Relaxed structures from a DFT study of these cases:
- an O vacancy near the interface of amorphous HfO2 on amorphous InGaZn4O7
- an O vacancy with added 2 H near the interface of amorphous HfO2 on amorphous InGaZn4O7

They can include metastable forms and reference structures, such as a clean host or a free molecule. Learned potentials proposed many of the starting structures, and made any amorphous part.

A periodic cell (Ga11H2Hf40In11O156Zn44, charge +2), relaxed in r2SCAN:
264
Lattice="11 0 0 0 11 0 0 0 26.5684" pbc="T T T"
O 4.395 8.586 0.097
O 2.944 6.449 0.646
O 10.935 7.113 0.555
In 1.478 2.522 0.841
O 6.751 8.952 0.931
O 9.705 9.487 0.892
Zn 7.327 7.098 1.122
Zn 0.116 10.801 1.06
O 6.163 5.537 1.314
O 1.885 9.982 1.265
Zn 2.863 8.361 1.42
Zn 5.876 1.782 1.465
O 1.265 4.475 1.477
O 5.167 10.962 1.512
In 7.965 10.496 1.596
O 10.85 1.572 2.025
Zn 4.412 5.995 1.976
Zn 3.311 0.048 2.114
Zn 10.146 7.911 2.193
O 7.79 1.439 2.275
O 2.614 1.843 2.468
Zn 5.516 9.133 2.521
O 5.377 3.239 2.596
O 8.883 4.122 2.67
Zn 6.909 4.356 2.701
Ga 9.283 2.357 2.764
O 8.403 7.246 2.795
O 4.201 7.796 2.859
Zn 1.452 5.166 3.229
O 3.434 5.405 3.606
O 7.018 9.951 3.594
Zn 0.966 1.826 3.718
O 0.091 6.5 3.665
In 3.715 3.194 3.753
O 10.238 9.165 3.924
O 3.941 10.572 3.987
In 9.03 5.694 4.126
Zn 5.738 0.195 4.421
O 1.697 3.505 4.443
Zn 8.177 8.668 4.448
O 9.926 1.874 4.51
O 7.079 4.865 4.628
Ga 3.583 7.037 4.597
O 2.162 8.357 4.562
Zn 10.104 10.94 4.705
Ga 0.382 7.946 4.787
O 1.239 0.294 5.104
O 5.009 2.039 5.052
Ga 2.709 10.03 5.174
Zn 6.351 3.345 5.476
O 8.253 7.19 5.686
O 5.013 7.369 5.72
Zn 1.021 4.663 5.913
O 10.026 4.943 5.877
Zn 9.533 3.047 6.106
Zn 6.502 6.134 6.074
O 8.863 10.41 6.103
O 2.34 6.085 6.212
O 5.952 10.809 6.424
O 0.08 7.947 6.604
Ga 1.163 1.331 6.663
Zn 4.658 1.313 6.801
O 7.737 2.409 6.754
Zn 5.273 8.936 6.842
Ga 7.638 0.489 6.939
O 5.352 4.482 6.885
O 3.229 9.478 6.903
O 0.428 2.973 6.95
In 9.453 6.551 7.326
Zn 10.143 9.575 7.34
O 2.837 1.118 7.416
Zn 3.711 5.32 7.382
Zn 1.998 7.683 7.535
O 0.111 0.27 7.76
O 7.62 5.521 7.995
In 6.587 3.642 8.435
O 6.203 8.335 8.491
Ga 2.646 10.466 8.501
O 5.21 2.023 8.555
Zn 0.631 3.893 8.718
O 3.516 6.872 8.707
O 9.341 8.404 8.74
O 7.663 0.252 8.752
O 10.668 5.573 8.761
O 2.588 4.14 8.887
O 1.5 9.059 8.939
Zn 3.307 2.366 9.236
Ga 0.23 0.969 9.476
Zn 5.754 0.508 9.609
In 6.713 6.481 9.6
O 4.178 10.258 9.648
Zn 4.507 8.318 9.683
O 2.032 0.816 9.85
In 7.676 9.355 9.822
O 10.65 2.641 9.876
O 5.39 4.883 10.08
In 10.863 8.953 10.245
In 3.348 5.541 10.34
O 10.059 10.942 10.41
Zn 8.292 1.303 10.476
O 7.381 3.058 10.452
Ga 10.265 5.923 10.489
O 8.414 6.06 10.907
O 6.339 7.996 11.048
O 4.025 2.136 11.121
O 0.476 7.156 11.106
O 6.917 10.984 11.117
Zn 5.579 3.316 11.41
O 3.755 7.384 11.479
O 8.999 8.873 11.515
In 3.334 0.052 11.556
Zn 8.388 4.223 11.653
Zn 10.654 2.66 11.824
O 10.449 4.643 11.847
Zn 2.042 8.102 12.015
O 1.55 9.959 12.002
O 2.565 4.738 12.11
Zn 9.488 10.597 12.295
Zn 2.682 2.72 12.434
Zn 8.001 7.48 12.369
O 9.09 1.515 12.493
Ga 5.12 8.002 12.627
O 4.732 9.814 12.623
O 0.949 1.97 13.019
Zn 0.952 5.407 12.986
Zn 6.422 10.763 12.97
H 9.758 5.936 13.101
O 5.189 3.989 13.242
O 6.454 6.962 13.485
O 3.551 0.913 13.58
O 8.23 3.982 13.597
O 1.546 7.208 13.648
O 6.394 1.625 13.668
Zn 1.142 10.888 13.737
Zn 3.589 4.997 13.839
O 9.443 6.509 13.83
O 10.223 9.806 13.92
Ga 8.14 2.14 13.991
Zn 6.545 5.032 14.025
Zn 10.806 7.945 14.232
O 7.148 9.529 14.338
O 2.908 3.227 14.412
H 0.414 4.722 14.398
O 4.473 8.163 14.647
Zn 4.063 10.231 14.592
Hf 4.733 2.247 14.687
Hf 1.012 2.689 15.048
O 2.158 9.736 15.021
Hf 9.221 4.936 15.436
Hf 2.539 7.712 15.439
Hf 8.85 10.053 15.363
O 8.5 1.055 15.483
O 3.092 5.769 15.52
O 0.88 0.835 15.57
O 10.154 3.131 15.649
Hf 6.503 7.766 15.56
O 7.293 5.82 15.656
O 4.925 0.661 16
O 4.99 3.74 16.114
O 0.578 7.599 16.053
O 8.471 8.168 16.126
O 7.866 3.611 16.236
O 10.321 9.778 16.657
O 1.791 3.337 16.827
O 5.365 6.568 17.018
O 5.86 9.099 16.993
Hf 1.323 10.333 16.961
O 9.721 5.806 17.141
Hf 3.352 4.627 17.191
O 2.837 8.75 17.232
Hf 8.848 2.138 17.329
Hf 6.565 4.719 17.451
Hf 10.191 7.818 17.503
Hf 5.775 0.034 17.686
O 7.771 0.296 18.059
O 2.131 0.746 18.057
O 10.425 0.899 18.12
Hf 4.434 7.898 18.21
O 10.182 3.408 18.362
O 2.99 6.254 18.39
Hf 0.964 2.29 18.524
O 7.375 2.965 18.492
O 4.881 4.276 18.559
O 0.413 9.284 18.694
O 7.641 5.885 18.8
O 8.793 8.635 18.855
O 4.688 9.906 18.962
O 5.226 1.494 19.23
O 2.32 3.837 19.215
O 0.171 6.664 19.174
Hf 9.51 5.122 19.282
Hf 9.472 10.545 19.414
O 5.596 7.463 19.839
Hf 4.154 3.284 20.149
Hf 1.786 5.676 20.126
Hf 7.665 7.698 20.258
Hf 7.175 2.151 20.419
O 8.973 1.224 20.453
O 0.684 2.001 20.509
Hf 1.145 8.879 20.489
Hf 4.4 0.003 20.585
O 8.572 3.796 20.629
O 2.424 10.395 20.613
O 2.713 7.565 20.681
O 10.942 4.656 20.788
O 8.993 6.459 20.972
O 10.846 10.401 21.005
O 3.402 1.692 21.223
O 5.846 3.499 21.168
O 3.519 4.965 21.238
O 8.355 9.564 21.17
O 6.28 0.469 21.313
Hf 10.044 2.749 21.531
Hf 4.709 7.394 21.707
Hf 1.608 0.791 21.909
O 4.729 9.475 21.898
O 10.974 7.971 22.032
O 6.737 7.998 22.137
O 1.384 5.898 22.345
Hf 10.178 5.884 22.528
O 7.773 2.463 22.629
O 5.768 5.906 22.641
Hf 6.653 10.027 22.681
Hf 9.945 9.849 22.847
O 10.793 1.156 22.904
O 1.687 3.129 22.886
Hf 6.551 4.094 23.027
O 1.537 9.719 22.987
O 10.273 3.904 23.208
Hf 2.876 4.586 23.174
O 3.578 7.32 23.379
O 8.272 5.469 23.49
Hf 1.542 7.681 23.466
O 8.323 10.878 23.513
O 4.607 3.497 23.649
O 8.867 8.254 23.745
O 2.354 0.946 23.835
Hf 7.117 7.098 24.105
O 5.734 0.604 24.182
Hf 0.49 2.439 24.508
O 10.943 6.719 24.475
O 6.101 8.903 24.481
Hf 7.739 1.463 24.646
O 2.424 5.672 24.837
O 10.758 9.708 24.772
Hf 4.076 1.872 24.866
Zn 9.129 4.114 24.937
O 7.184 3.538 24.982
O 9.528 2.069 25.111
Hf 1.839 10.408 25.092
O 5.609 6.089 25.24
O 2.123 8.381 25.285
O 2.386 2.934 25.54
Hf 3.907 7.115 25.471
O 10.973 4.098 25.734
Hf 9.848 8.113 25.659
O 3.689 0.022 25.769
O 8.174 7.043 25.914
O 0.805 0.904 26.062
Hf 5.567 10.154 26.061
O 7.3 0.329 26.283
Zn 5.907 4.381 26.284
O 5.108 2.584 26.392
Hf 1.078 5.642 26.415

A periodic cell (Ga11H2Hf40In11O156Zn44, charge +2), relaxed in r2SCAN:
264
Lattice="11 0 0 0 11 0 0 0 26.5684" pbc="T T T"
O 4.381 8.591 0.091
O 2.937 6.444 0.641
O 10.93 7.111 0.553
In 1.486 2.506 0.849
O 6.745 8.952 0.924
O 9.699 9.485 0.894
Zn 7.328 7.1 1.125
Zn 0.117 10.793 1.063
O 6.164 5.539 1.317
O 1.874 9.976 1.315
Zn 2.854 8.357 1.42
Zn 5.873 1.784 1.464
O 1.258 4.464 1.472
O 5.165 10.962 1.52
In 7.961 10.496 1.594
O 10.857 1.563 2.032
Zn 4.409 5.994 1.97
Zn 3.31 0.037 2.133
Zn 10.151 7.912 2.195
O 7.79 1.434 2.288
O 2.62 1.837 2.477
Zn 5.518 9.123 2.521
O 5.389 3.24 2.602
O 8.899 4.113 2.668
Zn 6.925 4.355 2.692
Ga 9.29 2.347 2.772
O 8.409 7.237 2.795
O 4.197 7.792 2.852
Zn 1.452 5.154 3.225
O 3.432 5.4 3.598
O 7.027 9.937 3.591
Zn 0.972 1.815 3.729
O 0.1 6.494 3.668
In 3.722 3.192 3.754
O 10.243 9.155 3.927
O 3.948 10.568 4.002
In 9.048 5.684 4.124
Zn 5.752 0.192 4.407
O 1.703 3.499 4.446
O 9.936 1.863 4.518
Zn 8.189 8.658 4.45
O 7.1 4.854 4.621
Ga 3.584 7.031 4.592
O 2.166 8.353 4.569
Zn 10.114 10.925 4.724
Ga 0.387 7.94 4.793
O 5.018 2.033 5.045
O 1.238 0.282 5.123
Ga 2.714 10.023 5.186
Zn 6.367 3.331 5.453
O 8.274 7.177 5.687
O 5.026 7.363 5.695
Zn 1.041 4.655 5.918
O 10.048 4.935 5.88
Zn 9.549 3.04 6.113
Zn 6.518 6.133 6.051
O 8.891 10.381 6.129
O 2.356 6.082 6.213
O 5.973 10.799 6.405
O 0.094 7.937 6.613
Ga 1.163 1.321 6.682
O 7.753 2.386 6.746
Zn 4.667 1.285 6.785
Zn 5.302 8.929 6.811
Ga 7.655 0.464 6.946
O 5.375 4.492 6.863
O 3.241 9.462 6.911
O 0.445 2.972 6.972
In 9.484 6.538 7.326
O 2.847 1.101 7.408
Zn 3.731 5.32 7.379
Zn 10.172 9.564 7.391
Zn 2.022 7.685 7.539
O 0.094 0.293 7.794
O 7.67 5.485 7.986
In 6.599 3.62 8.391
O 6.272 8.323 8.416
O 5.226 2.001 8.528
Ga 2.667 10.455 8.511
Zn 0.682 3.894 8.734
O 3.551 6.883 8.705
O 7.675 0.219 8.76
O 10.689 5.554 8.789
O 9.397 8.38 8.797
O 2.636 4.149 8.873
O 1.498 9.061 8.945
Zn 3.327 2.358 9.203
Ga 0.251 0.989 9.509
Zn 5.79 0.504 9.613
In 6.755 6.485 9.551
Zn 4.584 8.322 9.64
O 4.209 10.253 9.642
O 2.057 0.809 9.842
In 7.715 9.335 9.848
O 10.729 2.677 9.955
O 5.44 4.887 10.065
In 3.398 5.552 10.34
In 10.918 8.979 10.327
O 7.358 2.987 10.373
O 10.064 10.972 10.449
Zn 8.322 1.276 10.49
Ga 10.27 5.972 10.488
O 8.44 6.038 10.895
O 6.337 8.012 10.944
O 4.043 2.138 11.078
O 6.952 10.986 11.149
O 0.52 7.123 11.152
Zn 5.565 3.316 11.38
O 3.818 7.372 11.493
In 3.372 0.064 11.553
Zn 8.194 4.207 11.566
O 9.031 8.85 11.552
Zn 10.656 2.571 11.897
O 10.448 4.631 11.918
Zn 2.146 8.15 11.995
O 1.568 9.97 11.964
O 2.573 4.75 12.086
Zn 9.422 10.601 12.329
Zn 2.748 2.739 12.429
Zn 8.27 7.354 12.52
Ga 5.241 8.052 12.538
O 9.103 1.532 12.557
O 4.793 9.833 12.606
H 9.981 5.079 12.672
O 1.054 1.892 12.986
Zn 1.076 5.587 13.033
Zn 6.447 10.887 13.025
O 5.16 4.001 13.197
O 3.726 0.954 13.532
O 8.107 4.111 13.472
O 6.529 7.051 13.455
O 1.614 7.373 13.66
Zn 1.107 10.879 13.731
O 6.554 1.715 13.793
O 9.567 6.469 13.809
Zn 3.576 4.983 13.858
O 10.257 9.831 13.931
Zn 6.479 5.117 13.953
Ga 8.343 2.308 14.138
Zn 10.792 7.914 14.259
O 2.939 3.196 14.425
H 0.739 4.838 14.425
O 7.138 9.615 14.394
Zn 4.126 10.276 14.591
Hf 4.825 2.266 14.693
O 4.528 8.237 14.699
O 10.062 3.226 14.912
Hf 1.015 2.723 14.98
O 2.209 9.849 15.024
Hf 9.197 5.078 15.318
Hf 2.607 7.793 15.431
Hf 8.876 10.089 15.364
O 3.105 5.826 15.508
O 0.803 0.899 15.608
O 8.548 1.071 15.611
O 7.26 5.839 15.616
Hf 6.507 7.822 15.569
O 4.941 0.698 16.035
O 5.008 3.8 16.089
O 0.639 7.765 16.084
O 8.486 8.2 16.122
O 7.966 3.624 16.24
O 10.283 9.845 16.73
O 1.699 3.411 16.79
Hf 1.309 10.344 16.939
O 5.376 6.598 17.023
O 9.771 5.855 17.056
O 5.886 9.116 17.051
Hf 3.323 4.654 17.167
O 2.881 8.808 17.231
Hf 8.741 2.098 17.434
Hf 6.557 4.728 17.405
Hf 10.203 7.844 17.497
Hf 5.742 0.037 17.728
O 2.095 0.773 18.042
O 7.71 0.315 18.196
O 10.363 0.935 18.19
O 10.151 3.438 18.208
Hf 4.434 7.908 18.222
O 2.972 6.271 18.371
Hf 0.93 2.311 18.488
O 7.273 2.973 18.496
O 4.857 4.298 18.527
O 7.663 5.891 18.745
O 0.441 9.288 18.709
O 8.804 8.634 18.868
O 4.666 9.913 19.009
O 0.153 6.652 19.147
O 2.304 3.846 19.182
Hf 9.52 5.133 19.223
O 5.186 1.506 19.26
Hf 9.455 10.544 19.444
O 5.595 7.453 19.847
Hf 4.143 3.298 20.119
Hf 1.772 5.685 20.107
Hf 7.66 7.7 20.251
Hf 7.148 2.15 20.442
O 8.947 1.228 20.492
O 0.656 2.031 20.488
Hf 1.15 8.911 20.508
Hf 4.383 0.027 20.622
O 8.584 3.785 20.557
O 2.411 10.434 20.635
O 2.707 7.578 20.668
O 10.933 4.658 20.754
O 8.977 6.448 20.949
O 10.831 10.42 21.019
O 3.383 1.73 21.23
O 5.828 3.526 21.161
O 3.489 4.965 21.225
O 8.335 9.568 21.179
O 6.261 0.485 21.348
Hf 10.021 2.764 21.525
Hf 4.696 7.41 21.709
Hf 1.587 0.843 21.903
O 4.723 9.481 21.917
O 10.953 7.979 22.028
O 6.731 7.991 22.138
O 1.361 5.905 22.33
Hf 10.161 5.893 22.504
O 7.755 2.501 22.617
O 5.73 5.917 22.653
Hf 6.658 10.016 22.683
O 10.778 1.17 22.915
O 1.656 3.127 22.885
Hf 9.94 9.867 22.861
Hf 6.512 4.11 23.031
O 1.508 9.72 22.987
O 10.251 3.925 23.195
Hf 2.849 4.588 23.158
O 3.554 7.33 23.376
O 8.247 5.486 23.474
Hf 1.518 7.68 23.468
O 8.312 10.904 23.51
O 4.577 3.503 23.652
O 2.364 0.946 23.822
O 8.841 8.283 23.757
Hf 7.103 7.105 24.113
O 5.715 0.621 24.201
Hf 0.46 2.453 24.519
O 10.918 6.729 24.466
O 6.092 8.916 24.482
Hf 7.715 1.476 24.649
O 2.399 5.679 24.824
O 10.744 9.719 24.782
Hf 4.059 1.877 24.872
Zn 9.103 4.139 24.923
O 7.161 3.551 24.979
O 9.503 2.087 25.114
Hf 1.826 10.415 25.069
O 5.594 6.1 25.247
O 2.106 8.391 25.284
O 2.359 2.941 25.541
Hf 3.887 7.121 25.466
O 10.943 4.116 25.724
Hf 9.836 8.117 25.661
O 3.666 0.029 25.783
O 8.169 7.034 25.914
O 0.792 0.903 26.057
Hf 5.55 10.164 26.064
O 7.288 0.342 26.288
Zn 5.892 4.389 26.289
O 5.086 2.596 26.403
Hf 1.065 5.636 26.415

A periodic cell (Ga11H2Hf40In11O156Zn44, charge +4), relaxed in r2SCAN:
264
Lattice="11 0 0 0 11 0 0 0 26.5684" pbc="T T T"
O 4.392 8.64 0.139
O 2.954 6.552 0.641
O 0.044 7.168 0.704
In 1.543 2.553 0.867
O 6.799 8.911 0.906
O 9.73 9.509 0.966
Zn 0.058 10.884 1.045
Zn 7.4 7.056 1.088
O 1.929 10.024 1.064
O 6.183 5.538 1.273
Zn 5.947 1.835 1.447
O 1.266 4.491 1.451
Zn 2.906 8.383 1.485
In 7.962 10.494 1.608
O 5.333 10.97 1.562
Zn 4.433 5.995 1.948
Zn 3.43 0.084 2.039
O 10.886 1.6 2.042
O 7.833 1.456 2.23
Zn 10.17 7.935 2.269
O 2.668 1.821 2.457
Zn 5.591 9.062 2.532
O 5.384 3.258 2.577
O 8.893 4.136 2.651
Zn 6.917 4.378 2.678
Ga 9.306 2.379 2.759
O 8.416 7.241 2.8
O 4.239 7.782 2.883
Zn 1.476 5.171 3.205
O 3.457 5.395 3.575
O 7.056 9.935 3.598
Zn 1.003 1.812 3.709
O 0.113 6.469 3.721
In 3.744 3.191 3.755
O 3.962 10.546 3.93
O 10.268 9.152 3.971
In 9.043 5.681 4.12
Zn 5.754 0.17 4.399
O 1.723 3.491 4.421
Zn 8.191 8.642 4.442
O 9.933 1.877 4.501
O 7.086 4.859 4.616
Ga 3.6 7.003 4.613
O 2.193 8.351 4.552
Zn 10.105 10.952 4.669
Ga 0.423 7.926 4.812
O 5.045 2 5.022
O 1.274 0.289 5.068
Ga 2.745 10.028 5.145
Zn 6.369 3.325 5.439
O 8.265 7.182 5.68
O 5.028 7.357 5.753
Zn 1.007 4.657 5.86
O 10.02 4.922 5.877
Zn 9.536 3.027 6.095
O 2.358 6.06 6.144
Zn 6.509 6.104 6.073
O 8.868 10.467 6.089
O 5.969 10.777 6.431
Ga 1.201 1.329 6.617
O 0.126 7.952 6.631
Zn 4.686 1.308 6.783
O 7.742 2.407 6.756
Zn 5.295 8.932 6.843
O 0.435 2.95 6.924
O 5.342 4.428 6.858
O 3.253 9.509 6.898
Ga 7.633 0.499 6.96
Zn 10.136 9.59 7.24
Zn 3.706 5.269 7.337
In 9.442 6.521 7.306
O 2.866 1.161 7.398
Zn 2.011 7.676 7.484
O 0.24 0.202 7.741
O 7.57 5.54 7.963
In 6.608 3.621 8.397
O 5.231 2.013 8.531
Ga 2.643 10.537 8.489
O 3.487 6.812 8.61
O 9.273 8.397 8.608
Zn 0.678 3.892 8.658
O 10.717 5.573 8.701
O 6.13 8.338 8.666
O 7.661 0.255 8.78
O 2.612 4.145 8.931
O 1.654 9.032 9.004
Zn 3.35 2.377 9.234
Ga 0.267 0.999 9.432
Zn 4.258 8.373 9.48
In 6.691 6.472 9.614
Zn 5.76 0.544 9.653
O 4.172 10.31 9.695
In 7.697 9.362 9.828
O 2.06 0.859 9.852
O 10.728 2.676 9.87
In 10.834 8.878 9.997
O 5.377 4.92 10.153
In 3.325 5.59 10.339
O 10.122 10.889 10.278
O 7.384 3.008 10.387
Ga 10.356 5.898 10.44
Zn 8.319 1.238 10.505
O 8.489 5.994 10.765
O 0.572 7.172 10.969
O 4.139 2.107 11.092
O 6.878 10.872 11.155
O 3.661 7.574 11.265
O 6.544 7.829 11.338
Zn 5.667 3.329 11.423
O 9.136 8.87 11.387
Zn 8.437 4.184 11.541
In 3.367 0.124 11.597
Zn 10.885 2.745 11.799
O 10.548 4.726 11.873
Zn 1.958 8.305 11.927
Zn 8.221 7.417 12.223
O 1.526 10.191 12.16
Zn 9.885 10.582 12.212
O 9.32 1.51 12.284
O 2.764 4.967 12.293
Ga 5.054 7.965 12.426
Zn 3.099 2.966 12.518
Zn 1.019 5.553 12.945
O 4.573 9.695 12.922
Zn 6.419 10.529 13.003
O 1.257 2.646 13.106
H 9.684 5.854 13.079
O 5.054 3.763 13.295
O 8.241 3.808 13.413
O 3.459 1.066 13.624
O 6.487 1.385 13.61
O 9.3 6.579 13.62
O 1.403 7.415 13.56
Ga 8.244 1.983 13.744
O 5.377 6.824 13.822
Zn 1.491 0.144 13.866
Zn 3.989 5.384 13.881
O 9.92 9.863 13.95
H 10.215 4.132 14.068
Zn 10.601 8.103 14.069
Zn 6.648 4.428 14.284
O 6.928 9.393 14.559
O 10.873 4.557 14.653
Hf 4.938 1.937 14.862
Zn 4.102 10.05 14.909
Hf 1.368 2.956 15.144
O 2.111 9.839 15.197
O 8.829 1.227 15.299
O 2.799 5.782 15.428
O 0.851 1.118 15.472
O 3.328 3.163 15.485
Hf 2.155 7.74 15.476
Hf 8.713 10.032 15.546
O 7.209 5.761 15.595
Hf 6.354 7.619 15.6
O 6.114 3.228 15.826
Hf 9.337 5.854 15.815
O 0.142 7.173 15.798
O 8.49 7.882 15.87
O 4.192 8.265 15.868
O 5.114 0.304 16.08
O 8.685 4.002 16.401
O 10.369 9.658 16.582
O 1.285 3.753 16.996
O 5.054 6.067 16.969
Hf 1.145 10.681 17.037
Hf 8.829 2.193 17.249
Hf 3.128 4.7 17.194
Hf 6.468 4.558 17.341
O 7.983 0.086 17.383
O 1.896 8.508 17.351
O 6.21 8.527 17.431
O 9.957 6.032 17.71
Hf 10.776 7.921 17.765
O 10.447 0.987 17.878
Hf 6.032 10.575 17.866
O 2.106 1.085 18.031
Hf 4.218 7.79 17.997
O 4.672 3.842 18.239
O 7.343 2.948 18.454
O 10.006 3.321 18.546
O 2.872 6.274 18.459
O 7.392 5.883 18.629
Hf 0.836 2.473 18.701
O 9.051 8.456 18.734
O 4.292 9.743 18.711
O 0.307 9.817 18.841
O 5.479 1.119 19.109
Hf 9.302 10.48 19.14
O 2.21 3.95 19.334
Hf 9.101 4.982 19.333
O 0.591 7.325 19.528
O 7.18 9.875 19.567
O 5.296 7.344 19.73
Hf 7.412 7.782 19.791
Hf 4.043 3.429 20.132
O 8.796 1.193 20.186
Hf 1.751 5.844 20.278
Hf 6.973 1.98 20.387
Hf 4.262 10.903 20.398
O 10.859 5 20.51
Hf 0.91 9.038 20.636
O 2.263 10.586 20.58
O 0.505 1.983 20.654
O 8.787 6.545 20.753
O 8.428 3.801 20.874
O 3.435 1.745 21.008
O 5.829 3.533 21.021
O 10.036 9.984 21.026
O 2.538 7.687 21.135
O 3.583 5.088 21.241
O 5.94 0.584 21.488
Hf 9.76 2.436 21.679
Hf 4.735 7.423 21.68
O 6.841 8.283 21.878
O 4.547 9.47 21.851
Hf 1.727 0.942 22.037
Hf 10.108 5.873 22.229
O 10.828 7.821 22.21
O 1.32 5.748 22.432
O 7.732 2.28 22.587
O 6.005 6.033 22.572
O 1.202 9.754 22.657
Hf 6.689 4.151 22.83
Hf 6.349 10.123 22.785
O 10.826 1.061 22.982
O 1.89 2.994 22.968
O 10.323 3.812 23.032
Hf 10.035 9.853 23.085
Hf 2.971 4.643 23.229
O 3.634 6.948 23.333
Hf 1.619 7.679 23.306
O 8.222 10.844 23.342
O 8.399 5.538 23.4
O 4.729 3.56 23.584
O 2.557 0.692 23.899
O 8.884 8.388 23.95
Hf 7.218 7.148 24.094
O 5.69 0.528 24.264
O 5.948 8.82 24.442
Hf 0.492 2.494 24.539
Hf 7.734 1.457 24.624
O 0.209 6.865 24.696
O 7.27 3.594 24.793
Zn 9.183 4.217 24.831
Hf 4.124 1.946 24.872
O 2.474 8.554 24.93
O 9.516 2.08 25.035
O 2.591 5.566 24.976
O 10.96 9.714 24.96
O 5.723 6.159 25.22
Hf 3.991 7.143 25.441
Hf 1.997 10.441 25.439
O 2.443 2.905 25.543
O 10.994 4.164 25.635
Hf 9.954 8.101 25.774
O 8.295 6.915 25.904
O 3.791 0.238 26.047
O 0.789 1.022 26.095
Hf 5.596 10.164 26.123
O 7.393 0.255 26.224
Zn 6.033 4.439 26.173
O 5.314 2.618 26.311
Hf 1.119 5.708 26.403
